Relaxed structures from a DFT study of these cases:
- tricarbonyl(trimethylenemethane)ruthenium adsorbed on a full inhibitor layer of methanethiol (bound by MeSH → CH3S* + ½ H2; 6.3 per nm²) on bare Ru(0001)
- the reaction Ru(tmm)(CO)3 → Ru(tmm)(CO)2* + CO* (Ru(tmm)(CO)3 = tricarbonyl(trimethylenemethane)ruthenium) at a full inhibitor layer of methanethiol (bound by MeSH → CH3S* + ½ H2; 6.3 per nm²) on bare Ru(0001)
- the reaction [CH3S]* + Ru(tmm)(CO)3 → [CH3S]Ru(tmm)(CO)2* + CO (Ru(tmm)(CO)3 = tricarbonyl(trimethylenemethane)ruthenium) at a full inhibitor layer of methanethiol (bound by MeSH → CH3S* + ½ H2; 6.3 per nm²) on bare Ru(0001)
- the reaction Ru(tmm)(CO)3 → C7H5O3Ru* + H* (by C-H scission; Ru(tmm)(CO)3 = tricarbonyl(trimethylenemethane)ruthenium) at a full inhibitor layer of methanethiol (bound by MeSH → CH3S* + ½ H2; 6.3 per nm²) on bare Ru(0001)
- tricarbonyl(trimethylenemethane)ruthenium adsorbed on a full inhibitor layer of methanethiol (bound by MeSH → CH3S* + ½ H2; 6.3 per nm²), less one molecule per cell, on bare Ru(0001)
- the reaction [CH3S]* + Ru(tmm)(CO)3 → [CH3S]Ru(tmm)(CO)2* + CO (Ru(tmm)(CO)3 = tricarbonyl(trimethylenemethane)ruthenium) at a full inhibitor layer of methanethiol (bound by MeSH → CH3S* + ½ H2; 6.3 per nm²), less one molecule per cell, on bare Ru(0001)
- the reaction Ru(tmm)(CO)3 → C7H5O3Ru* + H* (by C-H scission; Ru(tmm)(CO)3 = tricarbonyl(trimethylenemethane)ruthenium) at a full inhibitor layer of methanethiol (bound by MeSH → CH3S* + ½ H2; 6.3 per nm²), less one molecule per cell, on bare Ru(0001)
- the reaction Ru(tmm)(CO)3 → Ru(tmm)(CO)2* + CO* (Ru(tmm)(CO)3 = tricarbonyl(trimethylenemethane)ruthenium) at a full inhibitor layer of methanethiol (bound by MeSH → CH3S* + ½ H2; 6.3 per nm²), less one molecule per cell, on bare Ru(0001)

They can include metastable forms and reference structures, such as a clean host or a free molecule. Learned potentials proposed many of the starting structures, and made any amorphous part.

A slab (C10H30Ru100S10), relaxed in r2SCAN+rVV10 with the first 50 atoms held:
150
Lattice="13.485 0 0 -6.7425 11.6784 0 0 0 25" pbc="T T F"
Ru 0 1.557 6
Ru 2.697 1.557 6
Ru 5.394 1.557 6
Ru 8.091 1.557 6
Ru 10.788 1.557 6
Ru -1.349 3.893 6
Ru 1.348 3.893 6
Ru 4.045 3.893 6
Ru 6.742 3.893 6
Ru 9.439 3.893 6
Ru -2.697 6.229 6
Ru 0 6.229 6
Ru 2.697 6.229 6
Ru 5.394 6.229 6
Ru 8.091 6.229 6
Ru -4.046 8.564 6
Ru -1.349 8.564 6
Ru 1.348 8.564 6
Ru 4.045 8.564 6
Ru 6.742 8.564 6
Ru -5.394 10.9 6
Ru -2.697 10.9 6
Ru 0 10.9 6
Ru 2.697 10.9 6
Ru 5.394 10.9 6
Ru 1.348 0.779 8.126
Ru 4.045 0.779 8.126
Ru 6.742 0.779 8.126
Ru 9.439 0.779 8.126
Ru 12.136 0.779 8.126
Ru 0 3.114 8.126
Ru 2.697 3.114 8.126
Ru 5.394 3.114 8.126
Ru 8.091 3.114 8.126
Ru 10.788 3.114 8.126
Ru -1.349 5.45 8.126
Ru 1.348 5.45 8.126
Ru 4.045 5.45 8.126
Ru 6.742 5.45 8.126
Ru 9.439 5.45 8.126
Ru -2.697 7.786 8.126
Ru 0 7.786 8.126
Ru 2.697 7.786 8.126
Ru 5.394 7.786 8.126
Ru 8.091 7.786 8.126
Ru -4.046 10.121 8.126
Ru -1.349 10.121 8.126
Ru 1.348 10.121 8.126
Ru 4.045 10.121 8.126
Ru 6.742 10.121 8.126
Ru 10.8 1.545 10.242
Ru 2.711 1.554 10.221
Ru 8.089 1.559 10.24
Ru -1.333 3.879 10.233
Ru 1.347 3.899 10.23
Ru 6.753 3.889 10.231
Ru 9.449 3.885 10.224
Ru 0.009 6.217 10.232
Ru 2.707 6.218 10.216
Ru 8.106 6.232 10.234
Ru -4.034 8.564 10.215
Ru 1.359 8.566 10.241
Ru 6.754 8.558 10.229
Ru 0.01 10.891 10.236
Ru 2.706 10.891 10.206
Ru 5.378 1.544 10.274
Ru 0.012 1.554 10.264
Ru 4.052 3.906 10.274
Ru -2.693 6.238 10.28
Ru 5.383 6.213 10.254
Ru -1.362 8.542 10.259
Ru 4.05 8.573 10.282
Ru -5.375 10.916 10.259
Ru -2.687 10.897 10.266
Ru 5.378 10.889 10.267
Ru 1.368 0.759 12.316
Ru 6.765 0.802 12.292
Ru 9.438 0.789 12.277
Ru 12.184 0.832 12.332
Ru 2.683 3.11 12.284
Ru 5.444 3.103 12.313
Ru 8.105 3.09 12.297
Ru 10.776 3.122 12.293
Ru -1.297 5.447 12.293
Ru 1.359 5.418 12.286
Ru 9.416 5.442 12.311
Ru 6.743 5.462 12.281
Ru 0.022 7.809 12.294
Ru 2.674 7.786 12.306
Ru 5.448 7.791 12.306
Ru 8.097 7.768 12.283
Ru -4.06 10.122 12.312
Ru -1.295 10.139 12.294
Ru 1.355 10.095 12.288
Ru 6.757 10.149 12.301
Ru -0.015 3.085 12.351
Ru 4.109 0.744 12.546
Ru 4.089 5.425 12.571
Ru -2.649 7.735 12.579
Ru 4.09 10.1 12.563
S 9.406 3.829 14.03
S 2.51 6.304 14.02
S -4.226 8.612 14.016
S 2.508 11.012 14
S 2.716 1.74 14.068
S 5.629 4.66 14.104
S -1.208 6.8 14.131
S 5.572 9.214 14.098
S -1.265 11.446 14.169
S -0.991 2.058 14.324
H 0.502 0.289 15.202
H -3.152 10.81 15.549
C -0.021 1.152 15.612
H 4.458 2.306 15.644
H -2.861 5.889 15.622
C 3.382 2.16 15.738
H 5.5 6.462 15.673
C -2.075 10.839 15.712
H 9.218 2.225 15.784
C 9.514 3.273 15.772
C 5.615 5.385 15.792
C 2.234 6.216 15.831
C -1.872 6.317 15.776
C -4.587 8.334 15.793
C 5.003 9.243 15.842
C 2.206 11.035 15.805
H 8.655 7.28 15.924
H 4.02 8.775 15.882
H -1.688 9.835 15.888
H 1.261 11.565 15.932
H 2.894 3.084 16.048
H 1.31 6.766 16.014
H 8.033 8.959 16.018
H 0.685 1.838 16.079
H 10.549 3.375 16.099
H 2.113 5.172 16.118
H -1.193 5.567 16.184
H 2.113 10.01 16.164
H 4.951 10.278 16.174
H 6.574 5.151 16.254
H 3.015 11.56 16.311
H 12.729 0.835 16.357
H 3.146 1.36 16.438
H 8.84 3.873 16.384
H 4.8 4.958 16.375
H 3.065 6.673 16.367
H -1.914 7.188 16.429
H -3.739 8.626 16.411
H 5.718 8.686 16.449
H -1.816 11.499 16.539

A slab (C10H30Ru100S10), relaxed in r2SCAN+rVV10 with the first 50 atoms held:
150
Lattice="13.485 0 0 -6.7425 11.6784 0 0 0 25" pbc="T T F"
Ru 0 1.557 6
Ru 2.697 1.557 6
Ru 5.394 1.557 6
Ru 8.091 1.557 6
Ru 10.788 1.557 6
Ru -1.349 3.893 6
Ru 1.348 3.893 6
Ru 4.045 3.893 6
Ru 6.742 3.893 6
Ru 9.439 3.893 6
Ru -2.697 6.229 6
Ru 0 6.229 6
Ru 2.697 6.229 6
Ru 5.394 6.229 6
Ru 8.091 6.229 6
Ru -4.046 8.564 6
Ru -1.349 8.564 6
Ru 1.348 8.564 6
Ru 4.045 8.564 6
Ru 6.742 8.564 6
Ru -5.394 10.9 6
Ru -2.697 10.9 6
Ru 0 10.9 6
Ru 2.697 10.9 6
Ru 5.394 10.9 6
Ru 1.348 0.779 8.126
Ru 4.045 0.779 8.126
Ru 6.742 0.779 8.126
Ru 9.439 0.779 8.126
Ru 12.136 0.779 8.126
Ru 0 3.114 8.126
Ru 2.697 3.114 8.126
Ru 5.394 3.114 8.126
Ru 8.091 3.114 8.126
Ru 10.788 3.114 8.126
Ru -1.349 5.45 8.126
Ru 1.348 5.45 8.126
Ru 4.045 5.45 8.126
Ru 6.742 5.45 8.126
Ru 9.439 5.45 8.126
Ru -2.697 7.786 8.126
Ru 0 7.786 8.126
Ru 2.697 7.786 8.126
Ru 5.394 7.786 8.126
Ru 8.091 7.786 8.126
Ru -4.046 10.121 8.126
Ru -1.349 10.121 8.126
Ru 1.348 10.121 8.126
Ru 4.045 10.121 8.126
Ru 6.742 10.121 8.126
Ru 2.706 1.558 10.218
Ru 8.086 1.562 10.244
Ru 10.791 1.553 10.237
Ru -1.333 3.883 10.244
Ru 6.751 3.889 10.233
Ru 9.443 3.893 10.226
Ru 0.012 6.221 10.246
Ru 2.704 6.218 10.213
Ru 8.108 6.249 10.25
Ru -4.033 8.57 10.221
Ru 1.343 8.575 10.238
Ru 4.054 8.555 10.236
Ru 0.01 10.893 10.247
Ru 2.703 10.89 10.22
Ru 5.405 10.896 10.236
Ru 5.375 1.542 10.259
Ru 0.006 1.557 10.256
Ru 1.347 3.905 10.251
Ru 4.051 3.904 10.264
Ru -2.684 6.238 10.268
Ru 5.378 6.22 10.259
Ru -1.366 8.546 10.267
Ru 6.75 8.563 10.256
Ru -5.391 10.915 10.25
Ru -2.681 10.907 10.265
Ru 1.354 0.755 12.308
Ru 6.745 0.797 12.266
Ru 9.437 0.777 12.281
Ru 12.165 0.817 12.315
Ru 2.679 3.122 12.292
Ru 5.44 3.113 12.309
Ru 8.089 3.087 12.308
Ru 10.778 3.113 12.295
Ru 1.332 5.424 12.315
Ru 9.42 5.443 12.302
Ru -1.293 5.463 12.309
Ru 6.754 5.472 12.294
Ru 0.01 7.812 12.267
Ru 2.692 7.787 12.264
Ru 5.434 7.841 12.329
Ru 8.1 7.775 12.318
Ru -4.054 10.128 12.295
Ru -1.282 10.137 12.327
Ru 1.343 10.092 12.317
Ru 4.037 10.134 12.29
Ru 6.722 10.095 12.347
Ru -0.02 3.078 12.36
Ru 4.118 0.753 12.543
Ru 4.082 5.45 12.559
Ru -2.621 7.734 12.56
S 2.631 1.689 14.008
S 9.405 3.879 13.999
S 2.575 6.389 14.026
S -4.089 8.7 14.023
S 2.694 10.924 14.007
S 5.586 4.577 14.055
S -1.043 2.014 14.326
S -1.8 6.431 14.347
S 5.71 9.088 14.31
S -1.679 11.239 14.327
H 7.095 1.042 14.556
H 0.157 7.93 14.71
H 0.586 0.337 15.132
C 6.434 0.437 15.193
H 7.284 7.423 15.243
C -0.444 7.222 15.296
C -0.183 0.966 15.578
C 6.654 8.22 15.635
H 0.192 6.416 15.661
H 3.948 7.325 15.738
H 0.287 11.351 15.691
C 3.041 1.76 15.792
C 9.614 3.751 15.805
C 2.967 6.854 15.758
C -3.604 8.793 15.789
H -2.578 9.152 15.814
C 3.049 10.838 15.805
H 5.975 1.095 15.934
H 4.068 2.11 15.875
C 5.47 4.592 15.88
H 3.969 10.259 15.911
H 12.527 0.333 16.011
H 10.607 4.13 16.048
H 9.526 2.699 16.078
H 2.213 7.574 16.074
H -0.894 7.754 16.137
H 9.925 0.176 16.175
H 2.939 0.764 16.22
H 4.471 4.274 16.172
H 5.676 5.597 16.243
H -3.698 7.8 16.228
H 7.247 8.955 16.176
H 0.231 1.615 16.349
H 2.353 2.461 16.261
H 6.218 3.891 16.251
H 8.839 4.35 16.282
H 5.908 7.815 16.322
H -4.258 9.51 16.281
H 2.22 10.347 16.312
H 2.949 5.976 16.403

A slab (C17H36O3Ru101S10), relaxed in r2SCAN+rVV10 with the first 50 atoms held:
167
Lattice="13.485 0 0 -6.7425 11.6784 0 0 0 27.5" pbc="T T F"
Ru 0 1.557 6
Ru 2.697 1.557 6
Ru 5.394 1.557 6
Ru 8.091 1.557 6
Ru 10.788 1.557 6
Ru -1.349 3.893 6
Ru 1.348 3.893 6
Ru 4.045 3.893 6
Ru 6.742 3.893 6
Ru 9.439 3.893 6
Ru -2.697 6.229 6
Ru 0 6.229 6
Ru 2.697 6.229 6
Ru 5.394 6.229 6
Ru 8.091 6.229 6
Ru -4.046 8.564 6
Ru -1.349 8.564 6
Ru 1.348 8.564 6
Ru 4.045 8.564 6
Ru 6.742 8.564 6
Ru -5.394 10.9 6
Ru -2.697 10.9 6
Ru 0 10.9 6
Ru 2.697 10.9 6
Ru 5.394 10.9 6
Ru 1.348 0.779 8.126
Ru 4.045 0.779 8.126
Ru 6.742 0.779 8.126
Ru 9.439 0.779 8.126
Ru 12.136 0.779 8.126
Ru 0 3.114 8.126
Ru 2.697 3.114 8.126
Ru 5.394 3.114 8.126
Ru 8.091 3.114 8.126
Ru 10.788 3.114 8.126
Ru -1.349 5.45 8.126
Ru 1.348 5.45 8.126
Ru 4.045 5.45 8.126
Ru 6.742 5.45 8.126
Ru 9.439 5.45 8.126
Ru -2.697 7.786 8.126
Ru 0 7.786 8.126
Ru 2.697 7.786 8.126
Ru 5.394 7.786 8.126
Ru 8.091 7.786 8.126
Ru -4.046 10.121 8.126
Ru -1.349 10.121 8.126
Ru 1.348 10.121 8.126
Ru 4.045 10.121 8.126
Ru 6.742 10.121 8.126
Ru 2.706 1.548 10.212
Ru 8.106 1.559 10.24
Ru 1.341 3.891 10.248
Ru 6.764 3.88 10.236
Ru 9.451 3.888 10.227
Ru 0.008 6.218 10.231
Ru 2.705 6.217 10.216
Ru 5.384 6.199 10.238
Ru 8.104 6.237 10.224
Ru -4.036 8.561 10.212
Ru 1.366 8.566 10.231
Ru 6.75 8.553 10.225
Ru -5.385 10.908 10.241
Ru 0.013 10.893 10.23
Ru 2.71 10.897 10.221
Ru -0.005 1.542 10.266
Ru 5.382 1.542 10.256
Ru 10.797 1.543 10.278
Ru -1.342 3.884 10.268
Ru 4.051 3.904 10.27
Ru -2.684 6.248 10.259
Ru -1.362 8.55 10.261
Ru 4.047 8.564 10.272
Ru -2.692 10.906 10.272
Ru 5.374 10.905 10.281
Ru 1.367 0.756 12.289
Ru 6.752 0.795 12.285
Ru 9.443 0.786 12.309
Ru -0.007 3.091 12.327
Ru 2.675 3.125 12.283
Ru 5.45 3.118 12.306
Ru 8.124 3.107 12.316
Ru 10.809 3.116 12.323
Ru -1.294 5.425 12.311
Ru 1.354 5.421 12.286
Ru 9.432 5.418 12.264
Ru 6.76 5.454 12.287
Ru -0.004 7.785 12.28
Ru 2.665 7.775 12.311
Ru 5.443 7.786 12.266
Ru 8.096 7.757 12.287
Ru -4.067 10.115 12.297
Ru -1.292 10.12 12.309
Ru 1.347 10.087 12.289
Ru 6.759 10.112 12.285
Ru 12.176 0.823 12.389
Ru 4.098 0.761 12.561
Ru 4.072 5.423 12.585
Ru -2.648 7.762 12.567
Ru 4.077 10.072 12.565
S 2.582 1.69 13.997
S -4.215 8.653 14.011
S 2.53 10.931 14.019
S 9.387 4.012 14.078
S 5.598 4.572 14.063
S 2.499 6.245 14.052
S -1.119 7.066 14.143
S 5.529 9.116 14.08
S -1.129 11.624 14.076
S 12.616 1.482 14.72
H -5.94 11.39 14.753
H 8.135 5.635 15.306
H -1.166 9.089 15.428
C 0.068 0.104 15.456
C 9.03 5.063 15.553
H 9.883 5.728 15.67
H 4.353 7.77 15.682
C -0.978 8.048 15.691
H 6.099 11 15.701
C 2.675 1.832 15.815
H 2.33 4.592 15.77
C 2.208 5.674 15.773
C 5.222 8.423 15.75
C -4.261 8.842 15.832
H 2.609 9.374 15.82
C 2.616 10.462 15.779
C 5.628 0.373 15.851
H 5.638 1.458 15.936
C 5.524 4.607 15.89
H 1.174 5.917 16.018
H 6.115 7.847 15.996
H 0.046 7.934 16.046
H 1.765 2.344 16.131
H 3.561 2.407 16.072
H -5.205 9.34 16.061
H -3.422 9.463 16.143
H 4.561 4.225 16.221
H 5.66 5.631 16.233
H 3.521 10.89 16.209
H 2.723 0.838 16.256
H 6.335 3.973 16.252
H -4.216 7.863 16.308
H 1.743 10.874 16.281
H -1.982 11.618 16.346
H -0.196 11.65 16.273
H 0.544 0.446 16.369
O 8.539 1.849 16.37
C 9.689 1.973 16.429
H 8.895 4.445 16.44
H -1.677 7.669 16.434
H 2.899 6.15 16.469
H 5.066 9.213 16.484
C -1.673 3.982 16.595
O -1.388 5.102 16.631
Ru 11.492 2.167 16.904
H 5.629 11.243 17.878
H 0.598 1.399 18.046
C 11.619 0.286 18.174
C -0.211 2.068 18.312
H 3.922 11.553 18.483
H 0.093 3.032 18.702
C 12.05 1.504 18.786
C 11.007 2.456 19.025
H 10.025 2.094 19.303
H 11.272 3.434 19.408
O 0.78 7.873 20.249
C 1.103 7.914 21.326

A slab (C16H36O2Ru101S10), relaxed in r2SCAN+rVV10 with the first 50 atoms held:
165
Lattice="13.485 0 0 -6.7425 11.6784 0 0 0 27.5" pbc="T T F"
Ru 0 1.557 6
Ru 2.697 1.557 6
Ru 5.394 1.557 6
Ru 8.091 1.557 6
Ru 10.788 1.557 6
Ru -1.349 3.893 6
Ru 1.348 3.893 6
Ru 4.045 3.893 6
Ru 6.742 3.893 6
Ru 9.439 3.893 6
Ru -2.697 6.229 6
Ru 0 6.229 6
Ru 2.697 6.229 6
Ru 5.394 6.229 6
Ru 8.091 6.229 6
Ru -4.046 8.564 6
Ru -1.349 8.564 6
Ru 1.348 8.564 6
Ru 4.045 8.564 6
Ru 6.742 8.564 6
Ru -5.394 10.9 6
Ru -2.697 10.9 6
Ru 0 10.9 6
Ru 2.697 10.9 6
Ru 5.394 10.9 6
Ru 1.348 0.779 8.126
Ru 4.045 0.779 8.126
Ru 6.742 0.779 8.126
Ru 9.439 0.779 8.126
Ru 12.136 0.779 8.126
Ru 0 3.114 8.126
Ru 2.697 3.114 8.126
Ru 5.394 3.114 8.126
Ru 8.091 3.114 8.126
Ru 10.788 3.114 8.126
Ru -1.349 5.45 8.126
Ru 1.348 5.45 8.126
Ru 4.045 5.45 8.126
Ru 6.742 5.45 8.126
Ru 9.439 5.45 8.126
Ru -2.697 7.786 8.126
Ru 0 7.786 8.126
Ru 2.697 7.786 8.126
Ru 5.394 7.786 8.126
Ru 8.091 7.786 8.126
Ru -4.046 10.121 8.126
Ru -1.349 10.121 8.126
Ru 1.348 10.121 8.126
Ru 4.045 10.121 8.126
Ru 6.742 10.121 8.126
Ru 2.707 1.548 10.213
Ru 8.106 1.559 10.239
Ru 1.341 3.891 10.248
Ru 6.764 3.88 10.235
Ru 9.45 3.888 10.227
Ru 0.008 6.218 10.231
Ru 2.705 6.217 10.216
Ru 5.384 6.2 10.238
Ru 8.104 6.237 10.224
Ru -4.035 8.561 10.212
Ru 1.366 8.566 10.231
Ru 6.75 8.553 10.225
Ru -5.385 10.908 10.241
Ru 0.012 10.893 10.23
Ru 2.709 10.897 10.221
Ru -0.005 1.542 10.266
Ru 5.382 1.542 10.256
Ru 10.797 1.542 10.278
Ru -1.341 3.884 10.268
Ru 4.052 3.904 10.27
Ru -2.684 6.248 10.259
Ru -1.362 8.55 10.261
Ru 4.046 8.563 10.272
Ru -2.692 10.906 10.271
Ru 5.374 10.905 10.28
Ru 1.367 0.756 12.29
Ru 6.753 0.795 12.285
Ru 9.443 0.786 12.309
Ru -0.007 3.09 12.328
Ru 2.675 3.125 12.283
Ru 5.45 3.118 12.306
Ru 8.123 3.108 12.315
Ru 10.809 3.116 12.322
Ru -1.293 5.424 12.311
Ru 1.354 5.421 12.286
Ru 9.432 5.418 12.263
Ru 6.76 5.455 12.287
Ru -0.003 7.786 12.28
Ru 2.665 7.775 12.311
Ru 5.444 7.787 12.267
Ru 8.096 7.757 12.288
Ru -4.066 10.115 12.297
Ru -1.292 10.12 12.309
Ru 1.346 10.086 12.289
Ru 6.759 10.112 12.284
Ru 12.175 0.823 12.388
Ru 4.098 0.761 12.561
Ru 4.073 5.423 12.585
Ru -2.647 7.762 12.567
Ru 4.077 10.072 12.565
S 2.583 1.69 13.997
S -4.214 8.653 14.011
S 2.531 10.933 14.017
S 9.386 4.012 14.078
S 5.598 4.572 14.062
S 2.498 6.244 14.053
S -1.118 7.063 14.141
S 5.53 9.119 14.08
S -1.129 11.622 14.075
S 12.612 1.486 14.717
H -5.943 11.393 14.755
H 8.128 5.63 15.304
H -1.153 9.081 15.432
C 0.066 0.111 15.457
C 9.028 5.066 15.549
H 9.876 5.739 15.661
H 4.358 7.772 15.684
C -0.989 8.036 15.695
H 6.097 11.008 15.706
C 2.674 1.83 15.815
H 2.36 4.595 15.777
C 2.204 5.672 15.772
C 5.225 8.429 15.751
C -4.273 8.846 15.83
H 2.612 9.385 15.827
C 2.623 10.473 15.779
C 5.625 0.356 15.854
H 5.648 1.44 15.948
C 5.519 4.609 15.89
H 1.161 5.884 16.003
H 6.119 7.855 15.998
H -5.208 9.363 16.05
H 1.767 2.348 16.13
H 3.564 2.396 16.075
H 0.024 7.9 16.073
H -3.425 9.451 16.148
H 4.559 4.217 16.219
H 5.642 5.635 16.231
H 3.532 10.9 16.202
H 2.713 0.835 16.255
H 6.335 3.984 16.254
H -4.252 7.867 16.308
H 1.756 10.892 16.284
H -1.992 11.607 16.341
H -0.205 11.617 16.275
H 0.543 0.458 16.368
O 8.529 1.856 16.373
C 9.679 1.975 16.427
H 8.901 4.45 16.439
H -1.711 7.669 16.421
H 2.872 6.172 16.474
H 5.066 9.22 16.483
C -1.674 3.978 16.592
O -1.383 5.096 16.626
Ru 11.484 2.164 16.902
H 5.612 11.24 17.882
H 0.586 1.393 18.058
C 11.602 0.285 18.174
C -0.224 2.063 18.317
H 3.904 11.553 18.481
H 0.079 3.028 18.707
C 12.033 1.503 18.787
C 10.992 2.457 19.021
H 10.007 2.097 19.294
H 11.258 3.435 19.404

A slab (C16H33O3Ru101S9), relaxed in r2SCAN+rVV10 with the first 50 atoms held:
162
Lattice="13.485 0 0 -6.7425 11.6784 0 0 0 27.5" pbc="T T F"
Ru 0 1.557 6
Ru 2.697 1.557 6
Ru 5.394 1.557 6
Ru 8.091 1.557 6
Ru 10.788 1.557 6
Ru -1.349 3.893 6
Ru 1.348 3.893 6
Ru 4.045 3.893 6
Ru 6.742 3.893 6
Ru 9.439 3.893 6
Ru -2.697 6.229 6
Ru 0 6.229 6
Ru 2.697 6.229 6
Ru 5.394 6.229 6
Ru 8.091 6.229 6
Ru -4.046 8.564 6
Ru -1.349 8.564 6
Ru 1.348 8.564 6
Ru 4.045 8.564 6
Ru 6.742 8.564 6
Ru -5.394 10.9 6
Ru -2.697 10.9 6
Ru 0 10.9 6
Ru 2.697 10.9 6
Ru 5.394 10.9 6
Ru 1.348 0.779 8.126
Ru 4.045 0.779 8.126
Ru 6.742 0.779 8.126
Ru 9.439 0.779 8.126
Ru 12.136 0.779 8.126
Ru 0 3.114 8.126
Ru 2.697 3.114 8.126
Ru 5.394 3.114 8.126
Ru 8.091 3.114 8.126
Ru 10.788 3.114 8.126
Ru -1.349 5.45 8.126
Ru 1.348 5.45 8.126
Ru 4.045 5.45 8.126
Ru 6.742 5.45 8.126
Ru 9.439 5.45 8.126
Ru -2.697 7.786 8.126
Ru 0 7.786 8.126
Ru 2.697 7.786 8.126
Ru 5.394 7.786 8.126
Ru 8.091 7.786 8.126
Ru -4.046 10.121 8.126
Ru -1.349 10.121 8.126
Ru 1.348 10.121 8.126
Ru 4.045 10.121 8.126
Ru 6.742 10.121 8.126
Ru 2.697 1.546 10.247
Ru 10.801 1.539 10.238
Ru 0.012 1.555 10.249
Ru 5.396 1.558 10.241
Ru -1.344 3.889 10.233
Ru 1.341 3.892 10.247
Ru 4.051 3.885 10.246
Ru 9.443 3.896 10.231
Ru 0.009 6.223 10.234
Ru 2.703 6.225 10.228
Ru -4.043 8.562 10.227
Ru 1.356 8.579 10.227
Ru 6.753 8.556 10.247
Ru -5.382 10.905 10.231
Ru -2.697 10.884 10.25
Ru -0.001 10.896 10.248
Ru 2.693 10.897 10.217
Ru 8.09 1.567 10.258
Ru 6.744 3.889 10.268
Ru -2.705 6.242 10.272
Ru 5.407 6.222 10.258
Ru 8.09 6.232 10.255
Ru -1.363 8.55 10.255
Ru 4.052 8.582 10.275
Ru 5.384 10.898 10.267
Ru 1.359 0.791 12.349
Ru 4.038 0.786 12.273
Ru 6.694 0.783 12.322
Ru 9.444 0.792 12.306
Ru 12.135 0.808 12.293
Ru 0.014 3.083 12.328
Ru 2.713 3.086 12.262
Ru 5.384 3.13 12.345
Ru 8.113 3.097 12.319
Ru 10.819 3.091 12.289
Ru -1.306 5.425 12.304
Ru 1.354 5.43 12.31
Ru 9.429 5.426 12.317
Ru 4.035 5.454 12.293
Ru 8.077 7.746 12.32
Ru 0.002 7.795 12.278
Ru 2.679 7.774 12.297
Ru 5.443 7.765 12.312
Ru 1.336 10.096 12.302
Ru 6.728 10.13 12.283
Ru -4.057 10.17 12.309
Ru -1.329 10.169 12.336
Ru 6.721 5.402 12.37
Ru -2.657 7.783 12.559
Ru 4.105 10.101 12.561
S 9.628 3.924 14.047
S 2.72 6.263 14.023
S -4.179 8.7 14.016
S 2.541 10.959 13.997
S -1.125 6.938 14.057
S 5.62 9.423 14.168
S 0.558 1.893 14.28
S 5.787 4.303 14.343
S -0.862 11.397 14.308
H 2.671 3.094 14.753
H 3.512 0.168 14.853
H 7.249 2.447 15.062
C 4.482 0.501 15.234
H 4.56 1.584 15.15
C 1.796 2.769 15.329
H 5.49 11.476 15.443
C 6.807 3.322 15.535
H -2.082 4.411 15.576
C 10.354 4.152 15.719
C 5.772 10.453 15.689
H 1.303 3.644 15.753
C 3.218 6.348 15.777
H 4.212 6.796 15.805
C -0.762 7.308 15.808
C -3.733 8.853 15.782
H -2.769 9.358 15.832
C 2.44 10.736 15.803
H 7.594 3.954 15.945
H -0.62 8.385 15.903
H 0.164 6.781 16.035
H 2.644 9.688 16.024
H 6.824 10.434 15.976
H 2.118 2.091 16.121
H 1.419 11 16.079
H 9.818 4.953 16.23
H 3.256 5.334 16.171
H 6.953 6.05 16.155
H -3.687 7.859 16.223
H 4.59 0.202 16.28
H 6.124 3.022 16.332
H 10.262 3.213 16.267
H 2.499 6.959 16.323
H 6.66 7.846 16.294
H -4.502 9.447 16.274
H 3.158 11.389 16.296
H -1.568 6.95 16.448
H 5.146 10.039 16.479
C 6.958 6.929 16.789
C 7.832 6.999 17.914
H 8.079 4.844 18.039
O 4.475 4.041 18.177
H 7.352 9.079 18.312
C 5.026 5.019 18.404
O 3.705 8.608 18.405
C 8.051 5.766 18.607
C 4.544 7.842 18.562
Ru 5.99 6.622 18.804
C 7.639 8.136 18.763
H 8.62 5.778 19.528
H 8.199 8.201 19.688
C 5.856 6.478 20.706
O 5.819 6.405 21.847
